Relaxed structures from a DFT study of these cases:
- a Ga dangling bond (backed by three N) with added F near the interface of Al2O3 on Al0.25Ga0.75N(0001)
- a Ga dangling bond (backed by three N) near the interface of Al2O3 on Al0.25Ga0.75N(0001)

They can include metastable forms and reference structures, such as a clean host or a free molecule. Learned potentials proposed many of the starting structures, and made any amorphous part.

A periodic cell (Al71FGa56H4N75O79, net moment 1 μB), relaxed in r2SCAN:
286
Lattice="11.4785 0 0 -0.4415 11.47 0 -0.3357 -0.4538 23.5157" pbc="T T T"
N 5.583 3.176 0.036
N 2.55 4.059 0.03
N 10.955 4.788 0.12
N 7.852 5.493 0.068
N 0.801 10.101 0.061
N 0.382 1.682 0.223
N 8.736 2.395 0.159
N 4.721 6.302 0.19
N 6.926 8.588 0.173
N 3.964 9.324 0.236
N 6.547 0.157 0.307
N 1.739 7.095 0.276
N 10.049 7.84 0.328
N 9.104 10.914 0.315
Ga 2.246 2.215 0.556
Al 5.189 1.45 0.725
Ga 7.353 3.72 0.684
Ga 4.331 4.478 0.747
Ga 2.583 10.623 0.737
Ga 10.488 3.001 0.754
Ga 1.233 5.262 0.782
Ga 9.578 5.997 0.816
Ga 6.545 6.763 0.775
Al 3.494 7.578 0.839
Ga 10.939 11.329 0.811
Al 8.285 0.712 0.882
Ga 0.36 8.362 0.858
Ga 8.665 9.081 0.892
Al 5.674 9.832 0.855
N 2.679 2.424 2.408
N 5.235 1.371 2.672
N 10.494 2.972 2.719
N 7.389 3.736 2.685
N 4.364 4.537 2.713
N 1.23 5.325 2.746
N 6.529 6.792 2.732
N 3.401 7.553 2.729
N 5.673 9.879 2.746
N 2.593 10.638 2.684
N 10.813 11.28 2.74
N 8.239 0.674 2.766
N 9.618 6.001 2.772
N 0.391 8.32 2.799
N 8.693 9.033 2.809
Al 3.481 0.934 3.332
Ga 5.63 3.185 3.315
Ga 2.588 4.079 3.339
Ga 3.876 9.357 3.338
Al 6.513 0.166 3.354
Ga 8.67 2.481 3.369
Ga 10.957 4.748 3.402
Ga 7.833 5.504 3.365
Ga 4.768 6.305 3.357
Al 1.679 7.064 3.373
Ga 10.074 7.8 3.386
Ga 6.935 8.555 3.414
Ga 0.815 10.15 3.392
Ga 9.078 10.807 3.405
Ga -0.063 1.548 3.547
F 1.698 0.997 3.687
N 6.533 0.169 5.256
N 3.478 0.901 5.303
N 8.752 2.482 5.329
N 5.638 3.217 5.28
N 2.518 3.959 5.279
N 7.805 5.548 5.32
N 4.785 6.307 5.317
N 1.658 7.03 5.274
N 10.031 7.842 5.34
N 3.838 9.38 5.298
N 10.91 4.707 5.36
N 6.977 8.55 5.367
N 0.825 10.138 5.351
N 9.148 10.818 5.362
N 0.18 1.725 5.453
Ga 8.28 0.674 5.949
Ga 5.204 1.431 5.933
Ga 2.073 2.157 5.924
Ga 7.391 3.744 5.932
Ga 4.304 4.493 5.891
Ga 9.596 6.037 5.932
Al 6.517 6.799 5.922
Ga 3.423 7.58 5.918
Ga 0.348 8.333 5.938
Al 8.719 9.071 5.949
Ga 5.627 9.863 5.924
Al 2.564 10.641 5.931
Al 10.438 2.993 6.029
Ga 1.21 5.25 5.958
Ga 10.92 11.35 6.02
N 4.256 4.49 7.833
N 6.524 6.803 7.808
N 8.743 9.094 7.844
N 2.563 10.604 7.836
N 8.283 0.707 7.907
N 5.169 1.449 7.883
N 2.042 2.222 7.918
N 10.469 2.923 7.92
N 7.429 3.703 7.887
N 1.242 5.223 7.933
N 9.609 6.018 7.875
N 3.426 7.622 7.873
N 0.343 8.314 7.892
N 5.58 9.874 7.874
N -0.071 -0.067 7.962
Ga 4.747 6.294 8.419
Ga 6.499 0.189 8.522
Ga 3.391 0.924 8.509
Al 8.727 2.449 8.501
Ga 5.619 3.24 8.457
Al 2.56 3.961 8.481
Ga 10.897 4.734 8.534
Ga 7.833 5.526 8.482
Ga 1.674 7.051 8.511
Ga 10.054 7.796 8.519
Ga 6.952 8.613 8.453
Al 3.851 9.377 8.48
Ga 9.18 10.878 8.531
Al 0.316 1.689 8.552
Ga 0.81 10.088 8.555
N 4.76 6.276 10.339
N 8.763 2.463 10.38
N 5.598 3.274 10.392
N 2.647 3.976 10.392
N 7.809 5.537 10.43
N 6.932 8.694 10.387
N 3.851 9.413 10.377
N 6.454 0.202 10.481
N 3.362 0.89 10.485
N 0.296 1.681 10.504
N 10.871 4.702 10.5
N 1.689 7.028 10.487
N 10.058 7.761 10.466
N 0.848 10.043 10.518
N 9.203 10.883 10.473
Ga 7.397 3.72 10.936
Ga 1.234 5.2 10.899
Ga 5.117 1.514 11.036
Al 4.374 4.562 10.994
Ga 6.495 6.862 10.968
Ga 3.49 7.597 10.98
Ga 8.74 9.104 11.016
Al 5.59 9.904 10.999
Ga 8.267 0.68 11.094
Ga 2.078 2.226 11.071
Al 10.453 2.93 11.057
Al 2.551 10.6 11.121
Ga -0.065 -0.184 11.196
Ga 9.537 6.012 11.188
Ga 0.337 8.256 11.155
H 8.286 0.677 12.627
O 1.175 4.99 12.728
O 6.598 7.335 12.735
O 5.341 9.9 12.739
O 7.336 3.373 12.767
O 4.739 4.764 12.753
O 3.873 7.476 12.783
O 9.066 8.956 12.836
O 4.733 2.024 12.857
O 10.409 2.975 12.882
O 2.594 10.788 12.918
O 1.869 2.422 12.993
O 9.004 6.104 13.018
O -0.246 10.726 12.999
O 0.235 7.874 13.055
Al 5.689 3.389 13.634
Al 8.156 7.64 13.566
Al 0.517 3.564 13.675
Al 5.322 8.286 13.702
Al 8.764 2.851 13.757
Al 3.989 6.03 13.806
Al 0.839 6.373 13.789
Al 4.173 10.731 13.837
Al 3.317 2.17 13.992
Al 10.576 9.189 13.957
Al 1.143 11.159 14.192
O 8.693 1.282 14.633
O -0.361 5.345 14.597
O 2.408 6.171 14.658
O 5.547 0.399 14.821
O 4.142 3.546 14.846
Al 9.339 5.701 14.803
O 6.968 8.558 14.761
O 5.104 6.767 14.924
O 4.244 9.3 14.869
O 3.096 0.699 15.008
O 9.61 7.599 14.993
O 0.442 0.804 15.065
O 6.684 2.911 15.094
O 9.032 3.949 15.064
O 0.755 9.651 15.124
O 9.479 10.193 15.126
Al 10.17 0.446 15.265
Al 7.046 1.087 15.441
O 0.871 3.355 15.406
O 7.529 5.851 15.524
Al 8.005 9.544 15.85
Al 6.514 7.231 16.013
Al 7.501 4.137 16.183
Al -0.109 4.741 16.332
Al 4.511 0.76 16.359
Al 2.355 6.358 16.423
O 7.27 11.013 16.413
Al 0.561 1.929 16.558
Al 4.352 3.869 16.586
Al 4.034 9.03 16.559
O 2.518 8.104 16.735
O 10.315 1.282 16.788
O 9.751 5.693 16.82
Al 0.996 9.119 16.775
O 0.738 6.15 16.873
Al 9.656 7.477 16.91
O 6.15 1.342 17.044
O 7.993 8.17 16.985
O 3.818 2.276 17.139
O 5.934 4.429 17.223
O 5.319 7.951 17.218
O 3.264 5.117 17.291
O 10.814 8.783 17.301
O 3.954 10.663 17.295
O -0.199 3.413 17.551
O 8.489 3.704 17.67
Al 7.164 0.293 17.935
O 1.514 1.331 18
Al 9.609 2.386 17.954
O 1.575 9.814 18.361
Al 9.083 5.251 18.556
O 8.485 1.111 18.657
Al 3.293 2.242 18.829
O 9.73 7.126 18.866
Al 5.079 7.581 18.939
Al 5.902 4.548 19.045
Al 10.28 9.208 18.977
Al 1.522 -0.08 19.098
O 5.907 10.698 19.079
O 2.118 3.597 19.236
Al 2.933 5.24 19.225
O 3.747 8.723 19.246
O 8.686 10.024 19.204
Al 4.093 10.562 19.205
O -0.63 10.924 19.181
Al 0.277 3.364 19.332
O 4.665 5.918 19.284
O 1.686 6.571 19.342
O 3.414 0.526 19.466
O 10.556 2.064 19.481
O 4.813 3.188 19.525
O 10.646 4.848 19.489
Al 1.95 8.371 19.52
Al 9.849 0.392 19.562
O 7.536 5.125 19.575
Al -0.178 6.577 19.691
Al 7.113 9.596 19.709
O 6.514 8 19.792
O 0.125 8.433 19.954
O 1.592 -0.343 21.007
O 3.052 5.078 21.138
O 6.719 1.984 21.226
O 0.537 3.525 21.206
O 4.005 10.515 21.16
O 9.301 0.524 21.293
O 2.055 8.591 21.341
O 3.411 2.213 21.397
Al 5.235 2.85 21.418
O 5.796 4.676 21.421
Al 3.209 0.369 21.508
O 8.935 3.762 21.473
Al 7.593 5.044 21.512
O 10.824 6.283 21.459
O 7.229 9.673 21.482
O 8.026 6.838 21.603
O 4.833 7.558 21.573
O 10.019 9.192 21.616
Al 0.477 9.522 21.624
Al 2.248 3.587 21.673
Al 10.591 4.462 21.714
Al 6.631 7.988 21.744
Al 8.339 2.032 21.773
Al 4.476 5.819 21.842
Al 3.682 8.919 21.892
Al 9.635 7.455 22.016
Al 8.74 10.387 22.016
H 0.004 1.187 22.716
H 6.242 -0.322 22.797
H 1.37 6.669 22.77
N 3.194 0.414 23.463

A periodic cell (Al71FGa56H4N75O79, charge +2, net moment 1 μB), relaxed in r2SCAN:
286
Lattice="11.4785 0 0 -0.4415 11.47 0 -0.3357 -0.4538 23.5157" pbc="T T T"
N 3.514 0.875 0.033
N 7.865 5.494 0.048
N 0.801 10.069 0.029
N 8.755 2.393 0.127
N 5.604 3.172 0.071
N 2.542 4 0.092
N 10.965 4.787 0.102
N 0.369 1.671 0.169
N 4.732 6.284 0.179
N 6.946 8.578 0.166
N 3.973 9.304 0.209
N 6.562 0.153 0.317
N 1.75 7.069 0.265
N 10.054 7.833 0.314
N 9.142 10.906 0.31
Ga 7.392 3.718 0.639
Al 5.211 1.452 0.678
Ga 2.182 2.189 0.654
Ga 10.501 3.001 0.729
Ga 4.329 4.469 0.722
Ga 2.571 10.565 0.666
Al 8.329 0.715 0.839
Ga 1.233 5.245 0.784
Ga 9.591 5.992 0.788
Ga 6.558 6.752 0.753
Al 3.503 7.557 0.811
Ga 0.365 8.334 0.826
Al 5.683 9.807 0.812
Ga 10.979 11.329 0.781
Ga 8.686 9.082 0.878
N 7.463 3.73 2.643
N 2.552 10.592 2.626
N 8.296 0.678 2.718
N 5.204 1.376 2.73
N 2.17 2.162 2.656
N 10.558 2.954 2.703
N 4.312 4.501 2.694
N 6.541 6.783 2.721
N 3.412 7.545 2.712
N 5.674 9.856 2.705
N 10.986 11.369 2.741
N 1.265 5.282 2.753
N 9.641 6.004 2.751
N 0.407 8.285 2.777
N 8.744 9.085 2.805
Al 3.425 0.863 3.022
Al 6.589 0.116 3.232
Ga 5.69 3.276 3.183
Ga 8.775 2.469 3.321
Ga 2.566 3.955 3.323
Ga 7.866 5.507 3.334
Ga 4.768 6.286 3.329
Ga 3.884 9.339 3.299
Ga 0.405 1.689 3.359
Ga 10.973 4.737 3.368
Al 1.698 7.028 3.354
Ga 10.085 7.795 3.363
Ga 6.975 8.558 3.38
Ga 0.816 10.083 3.365
Ga 9.204 10.879 3.367
F 3.166 0.571 4.835
N 6.663 0.104 5.14
N 5.756 3.358 5.155
N 8.824 2.471 5.295
N 2.588 3.942 5.299
N 10.955 4.697 5.34
N 7.85 5.575 5.296
N 4.808 6.321 5.296
N 1.681 7.027 5.262
N 10.044 7.836 5.321
N 6.998 8.566 5.34
N 3.849 9.402 5.272
N 0.829 10.099 5.33
N 9.227 10.831 5.332
Ga 5.554 1.54 5.418
N 0.411 1.717 5.352
Ga 8.384 0.67 5.917
Ga 7.505 3.786 5.902
Ga 4.348 4.52 5.886
Ga 9.635 6.033 5.917
Al 6.545 6.812 5.898
Ga 3.439 7.57 5.906
Ga 0.34 8.301 5.933
Al 8.747 9.082 5.92
Ga 5.643 9.85 5.898
Ga -0.056 -0.091 5.982
Al 10.536 2.956 5.956
Ga 1.237 5.261 5.954
Al 2.517 10.502 5.96
Ga 2.073 2.322 6.172
N 4.287 1.465 6.744
N 4.236 4.509 7.827
N 6.513 6.818 7.787
N 8.729 9.103 7.817
N 5.544 9.899 7.836
N 2.507 10.62 7.837
N -0.093 -0.045 7.94
N 8.241 0.716 7.866
N 10.452 2.91 7.865
N 7.396 3.699 7.853
N 1.237 5.232 7.929
N 9.599 6.009 7.859
N 3.411 7.643 7.857
N 0.318 8.309 7.881
N 4.925 1.472 7.979
N 1.946 2.268 8.081
Ga 4.738 6.325 8.42
Ga 6.94 8.629 8.44
Ga 6.472 0.186 8.493
Al 8.708 2.457 8.475
Ga 5.599 3.326 8.487
Ga 10.886 4.724 8.523
Ga 7.822 5.541 8.476
Ga 1.657 7.062 8.517
Ga 10.027 7.79 8.516
Al 3.823 9.389 8.488
Ga 9.158 10.877 8.519
Al 0.229 1.695 8.622
Al 2.544 4.006 8.559
Ga 0.74 10.072 8.571
Ga 3.178 0.89 8.697
N 4.738 6.287 10.333
N 6.393 0.227 10.431
N 8.736 2.47 10.355
N 5.569 3.277 10.392
N 2.629 3.996 10.443
N 7.78 5.542 10.416
N 6.897 8.715 10.367
N 3.81 9.427 10.373
N 0.242 1.683 10.549
N 10.847 4.7 10.487
N 1.663 7.041 10.482
N 10.023 7.763 10.455
N 0.801 10.044 10.522
N 9.165 10.892 10.457
N 3.281 0.883 10.604
Ga 7.379 3.726 10.943
Ga 1.2 5.22 10.92
Al 4.356 4.581 11.025
Ga 6.474 6.878 10.967
Ga 3.465 7.603 10.991
Ga 8.708 9.111 11.019
Al 5.552 9.921 10.997
Ga 8.224 0.691 11.074
Ga 5.066 1.524 11.065
Ga 2.014 2.257 11.146
Al 10.41 2.944 11.085
Ga -0.112 -0.183 11.23
Ga 9.51 6.015 11.191
Ga 0.298 8.253 11.166
Al 2.497 10.572 11.179
H 8.184 0.656 12.606
O 1.145 5.013 12.737
O 6.588 7.362 12.723
O 5.307 9.925 12.732
O 7.316 3.376 12.761
O 4.742 4.783 12.763
O 3.86 7.486 12.784
O 9.053 8.96 12.829
O 4.704 2.044 12.865
O 10.37 3 12.895
O 1.833 2.454 13.035
O 8.987 6.104 13.014
O -0.272 10.73 13.013
O 2.555 10.74 12.955
O 0.215 7.878 13.053
Al 8.144 7.646 13.572
Al 5.676 3.399 13.651
Al 0.469 3.608 13.71
Al 5.314 8.304 13.71
Al 8.729 2.861 13.784
Al 3.979 6.045 13.82
Al 0.828 6.391 13.81
Al 4.144 10.743 13.862
Al 3.29 2.188 14.021
Al 10.556 9.184 13.977
Al 1.126 11.146 14.215
O 8.687 1.273 14.616
O -0.369 5.338 14.603
O 2.398 6.18 14.67
O 5.545 0.409 14.821
Al 9.328 5.704 14.81
O 6.96 8.567 14.762
O 4.141 3.561 14.851
O 5.101 6.783 14.922
O 4.241 9.307 14.88
O 3.1 0.687 15
O 9.607 7.6 14.988
O 0.439 0.797 15.087
O 6.699 2.915 15.087
O 9.029 3.954 15.081
O 0.734 9.634 15.13
O 9.465 10.192 15.134
Al 10.161 0.446 15.273
Al 7.047 1.084 15.445
O 0.857 3.36 15.427
O 7.522 5.856 15.518
Al 7.991 9.552 15.861
Al 6.508 7.236 16.019
Al 7.498 4.145 16.194
Al 4.518 0.761 16.361
Al -0.122 4.745 16.352
Al 2.348 6.359 16.441
O 7.263 11.023 16.425
Al 0.545 1.932 16.57
Al 4.345 3.877 16.593
Al 4.03 9.032 16.57
O 10.299 1.289 16.794
O 9.742 5.698 16.827
O 2.515 8.105 16.754
Al 0.987 9.114 16.784
O 0.725 6.16 16.878
Al 9.649 7.48 16.915
O 6.147 1.357 17.045
O 7.985 8.168 16.986
O 3.807 2.276 17.118
O 5.927 4.436 17.222
O 5.31 7.947 17.228
O 3.259 5.119 17.305
O 10.804 8.785 17.308
O 3.955 10.668 17.303
O -0.211 3.416 17.568
O 8.481 3.711 17.681
Al 7.155 0.309 17.946
O 1.517 1.337 18.012
Al 9.6 2.393 17.967
O 1.58 9.816 18.365
Al 9.079 5.256 18.566
O 8.477 1.121 18.673
Al 3.246 2.226 18.789
O 9.729 7.12 18.877
Al 5.079 7.578 18.948
Al 5.894 4.545 19.039
Al 10.273 9.204 18.983
Al 1.521 -0.084 19.108
O 5.9 10.714 19.093
O 2.11 3.589 19.233
Al 2.928 5.223 19.24
O 8.682 10.029 19.202
Al 4.09 10.575 19.209
O -0.627 10.917 19.192
Al 0.277 3.354 19.342
O 4.656 5.915 19.315
O 1.693 6.561 19.349
O 3.756 8.732 19.279
O 3.403 0.531 19.48
O 10.555 2.058 19.49
O 4.794 3.182 19.511
O 10.642 4.84 19.515
Al 1.955 8.364 19.509
Al 9.848 0.386 19.555
O 7.524 5.13 19.573
Al -0.17 6.573 19.689
Al 7.108 9.609 19.712
O 6.518 8.008 19.791
O 0.132 8.429 19.945
O 1.592 -0.345 21.027
O 6.714 1.966 21.23
O 0.545 3.505 21.221
O 3.043 5.044 21.167
O 4 10.533 21.192
O 9.304 0.516 21.287
O 2.057 8.581 21.333
O 3.427 2.2 21.443
Al 5.231 2.84 21.358
O 5.8 4.65 21.418
Al 3.199 0.373 21.521
O 8.934 3.759 21.459
Al 7.596 5.038 21.491
O 10.845 6.287 21.462
O 7.231 9.674 21.489
O 8.033 6.83 21.591
O 4.847 7.544 21.575
O 10.02 9.18 21.595
Al 0.474 9.502 21.593
Al 8.348 2.026 21.737
Al 2.244 3.553 21.715
Al 10.596 4.462 21.685
Al 6.645 7.98 21.727
Al 4.483 5.803 21.818
Al 3.691 8.904 21.852
Al 9.64 7.447 21.998
Al 8.755 10.379 22.001
H 0.006 1.192 22.662
H 6.253 -0.316 22.804
H 1.373 6.632 22.759

A periodic cell (Al71FGa56H4N75O79, net moment 1 μB), relaxed in r2SCAN:
286
Lattice="11.4785 0 0 -0.4415 11.47 0 -0.3357 -0.4538 23.5157" pbc="T T T"
N 5.58 3.183 0.021
N 2.537 4.05 0.048
N 0.773 10.076 0.003
N 0.318 1.681 0.119
N 8.717 2.398 0.149
N 10.948 4.798 0.112
N 7.846 5.493 0.067
N 4.722 6.288 0.195
N 6.932 8.59 0.179
N 3.982 9.3 0.187
N 6.545 0.16 0.297
N 1.739 7.094 0.27
N 10.041 7.843 0.324
N 9.117 10.92 0.328
Ga 2.132 2.234 0.563
Ga 2.56 10.55 0.614
Al 5.192 1.461 0.669
Ga 10.469 3.009 0.748
Ga 7.349 3.721 0.688
Ga 4.319 4.465 0.749
Ga 1.222 5.266 0.789
Ga 9.571 6.001 0.813
Ga 6.545 6.764 0.781
Al 3.496 7.569 0.831
Ga 0.352 8.355 0.85
Al 5.671 9.831 0.841
Ga 10.964 11.344 0.792
Al 8.288 0.719 0.881
Ga 8.672 9.091 0.903
N 2.102 2.256 2.497
N 2.555 10.552 2.526
N 5.143 1.381 2.642
N 10.51 2.969 2.703
N 7.384 3.719 2.69
N 4.315 4.488 2.715
N 1.237 5.312 2.747
N 6.523 6.801 2.737
N 3.404 7.549 2.723
N 5.661 9.893 2.735
N 10.97 11.38 2.742
N 8.231 0.683 2.76
N 9.607 6.013 2.766
N 0.39 8.306 2.791
N 8.727 9.096 2.82
Al 3.344 0.895 2.861
Al 6.489 0.181 3.34
Ga 0.396 1.713 3.349
Ga 5.62 3.186 3.318
Ga 2.541 3.971 3.308
Ga 3.865 9.363 3.319
Ga 8.733 2.476 3.357
Ga 10.95 4.746 3.377
Ga 7.828 5.5 3.359
Ga 4.752 6.281 3.35
Al 1.682 7.048 3.37
Ga 10.071 7.808 3.386
Ga 6.952 8.585 3.407
Ga 0.84 10.118 3.394
Ga 9.178 10.899 3.389
F 2.433 0.619 4.295
N 6.539 0.189 5.245
N 0.316 1.748 5.335
N 8.785 2.483 5.32
N 5.663 3.231 5.281
N 2.547 3.956 5.281
N 10.931 4.711 5.344
N 7.814 5.557 5.314
N 4.792 6.319 5.313
N 1.669 7.034 5.274
N 10.031 7.839 5.338
N 3.822 9.424 5.288
N 9.19 10.842 5.346
N 6.982 8.575 5.362
N 0.831 10.097 5.368
Ga 8.312 0.68 5.933
Ga 7.431 3.754 5.924
Ga 4.315 4.505 5.897
Ga 1.23 5.255 5.949
Ga 9.61 6.031 5.925
Al 6.529 6.814 5.913
Ga 3.428 7.596 5.914
Al 8.737 9.091 5.934
Ga 5.622 9.882 5.925
Ga -0.068 -0.077 5.967
N 3.515 0.954 6.039
Ga 5.319 1.48 6.008
Al 10.502 2.967 5.963
Ga 0.342 8.318 5.952
Al 2.534 10.612 6.037
Ga 2.063 2.244 6.076
N 4.27 4.492 7.844
N 6.538 6.809 7.803
N 8.757 9.1 7.833
N -0.047 -0.047 7.937
N 8.3 0.706 7.896
N 10.495 2.91 7.877
N 7.447 3.71 7.881
N 1.26 5.232 7.933
N 9.623 6.012 7.87
N 3.441 7.622 7.874
N 0.343 8.307 7.904
N 5.585 9.88 7.879
N 2.552 10.55 7.934
N 5.228 1.463 7.965
N 2.025 2.266 8.046
Ga 4.763 6.3 8.422
Ga 6.967 8.62 8.448
Ga 3.401 0.919 8.513
Al 8.751 2.453 8.479
Ga 5.645 3.266 8.488
Al 2.576 3.991 8.532
Ga 10.915 4.722 8.517
Ga 7.849 5.53 8.478
Ga 1.684 7.057 8.518
Ga 10.058 7.79 8.518
Al 3.868 9.361 8.521
Ga 9.207 10.884 8.511
Ga 6.537 0.178 8.556
Al 0.314 1.692 8.593
Ga 0.792 10.08 8.584
N 4.775 6.283 10.345
N 8.782 2.471 10.364
N 5.615 3.286 10.417
N 2.667 3.998 10.433
N 7.82 5.541 10.428
N 6.947 8.697 10.385
N 3.873 9.407 10.41
N 6.482 0.2 10.513
N 3.378 0.892 10.503
N 0.297 1.679 10.535
N 10.884 4.699 10.492
N 1.699 7.034 10.496
N 10.067 7.759 10.467
N 0.847 10.044 10.543
N 9.221 10.883 10.46
Ga 7.418 3.723 10.942
Ga 1.24 5.209 10.914
Ga 5.132 1.517 11.043
Al 4.393 4.574 11.018
Ga 6.511 6.867 10.969
Ga 3.501 7.594 10.999
Ga 8.755 9.107 11.012
Al 5.611 9.901 11.023
Ga 8.299 0.687 11.092
Ga 2.092 2.231 11.075
Al 10.461 2.935 11.068
Al 2.56 10.601 11.129
Ga -0.061 -0.182 11.217
Ga 9.547 6.012 11.185
Ga 0.343 8.256 11.165
H 8.37 0.706 12.624
O 1.169 4.996 12.741
O 6.603 7.339 12.738
O 7.352 3.37 12.773
O 4.761 4.775 12.771
O 3.876 7.47 12.801
O 9.071 8.963 12.836
O 5.356 9.898 12.76
O 4.745 2.031 12.867
O 10.415 2.983 12.892
O 2.599 10.786 12.928
O 1.878 2.426 13.003
O 9.009 6.108 13.017
O -0.248 10.732 13.019
O 0.237 7.878 13.066
Al 5.702 3.393 13.638
Al 8.162 7.646 13.567
Al 0.526 3.563 13.681
Al 5.327 8.282 13.714
Al 8.774 2.848 13.765
Al 3.993 6.026 13.827
Al 0.84 6.377 13.802
Al 4.177 10.727 13.846
Al 3.326 2.173 13.998
Al 10.577 9.193 13.964
Al 1.149 11.162 14.202
O 8.695 1.282 14.645
O -0.362 5.356 14.612
O 2.408 6.173 14.673
O 5.548 0.398 14.829
Al 9.338 5.702 14.803
O 6.971 8.558 14.768
O 4.144 3.555 14.85
O 5.108 6.769 14.938
O 4.242 9.297 14.879
O 3.099 0.702 15.015
O 9.608 7.601 14.995
O 0.445 0.807 15.075
O 6.688 2.912 15.1
O 9.037 3.95 15.071
O 0.761 9.654 15.134
O 9.48 10.192 15.136
Al 10.174 0.445 15.274
Al 7.046 1.088 15.449
O 0.869 3.36 15.415
O 7.531 5.85 15.527
Al 8.004 9.546 15.858
Al 6.519 7.232 16.023
Al 7.504 4.138 16.188
Al -0.114 4.744 16.34
Al 4.511 0.759 16.363
Al 2.352 6.355 16.439
O 7.267 11.013 16.422
Al 0.559 1.933 16.563
Al 4.354 3.87 16.59
Al 4.035 9.029 16.568
O 10.316 1.279 16.798
O 9.747 5.696 16.831
O 2.519 8.102 16.756
Al 0.996 9.121 16.782
O 0.735 6.148 16.891
Al 9.657 7.478 16.91
O 6.148 1.345 17.05
O 7.994 8.168 16.99
O 3.816 2.277 17.137
O 5.935 4.43 17.228
O 5.321 7.955 17.229
O 3.264 5.115 17.299
O 10.814 8.784 17.306
O 3.954 10.663 17.302
O -0.204 3.413 17.558
O 8.489 3.705 17.675
Al 7.163 0.298 17.943
O 1.514 1.333 18.005
Al 9.609 2.388 17.96
O 1.58 9.817 18.365
Al 9.079 5.254 18.56
O 8.482 1.119 18.663
Al 3.274 2.241 18.818
O 9.729 7.135 18.873
Al 5.086 7.582 18.949
Al 5.898 4.549 19.048
Al 10.263 9.199 18.982
Al 1.516 -0.08 19.101
O 5.901 10.71 19.092
O 2.111 3.597 19.234
Al 2.935 5.234 19.232
O 8.673 10.033 19.191
Al 4.089 10.575 19.209
O -0.634 10.916 19.187
Al 0.273 3.367 19.338
O 4.663 5.92 19.287
O 1.69 6.568 19.348
O 3.756 8.73 19.271
O 3.407 0.533 19.47
O 10.558 2.061 19.487
O 4.798 3.192 19.523
O 10.64 4.851 19.493
Al 1.954 8.369 19.511
Al 9.844 0.389 19.561
O 7.532 5.129 19.574
Al -0.176 6.577 19.69
Al 7.108 9.608 19.719
O 6.524 8.007 19.793
O 0.127 8.434 19.949
O 1.586 -0.344 21.006
O 3.053 5.069 21.146
O 6.71 1.978 21.212
O 0.536 3.532 21.209
O 3.995 10.532 21.174
O 9.29 0.521 21.29
O 2.057 8.591 21.327
O 3.404 2.211 21.409
Al 5.229 2.85 21.404
O 5.797 4.669 21.414
Al 3.19 0.379 21.514
O 8.93 3.761 21.469
Al 7.591 5.041 21.512
O 10.825 6.29 21.457
O 7.222 9.679 21.492
O 8.023 6.832 21.603
O 4.848 7.54 21.562
O 9.993 9.187 21.585
Al 0.46 9.508 21.586
Al 2.242 3.584 21.688
Al 10.586 4.467 21.713
Al 6.638 7.985 21.747
Al 8.328 2.031 21.766
Al 4.48 5.808 21.846
Al 3.695 8.903 21.847
Al 9.629 7.455 22.012
Al 8.737 10.39 22.025
H -0.101 1.184 22.617
H 6.255 -0.322 22.787
H 1.366 6.664 22.765
N 3.152 0.432 23.507
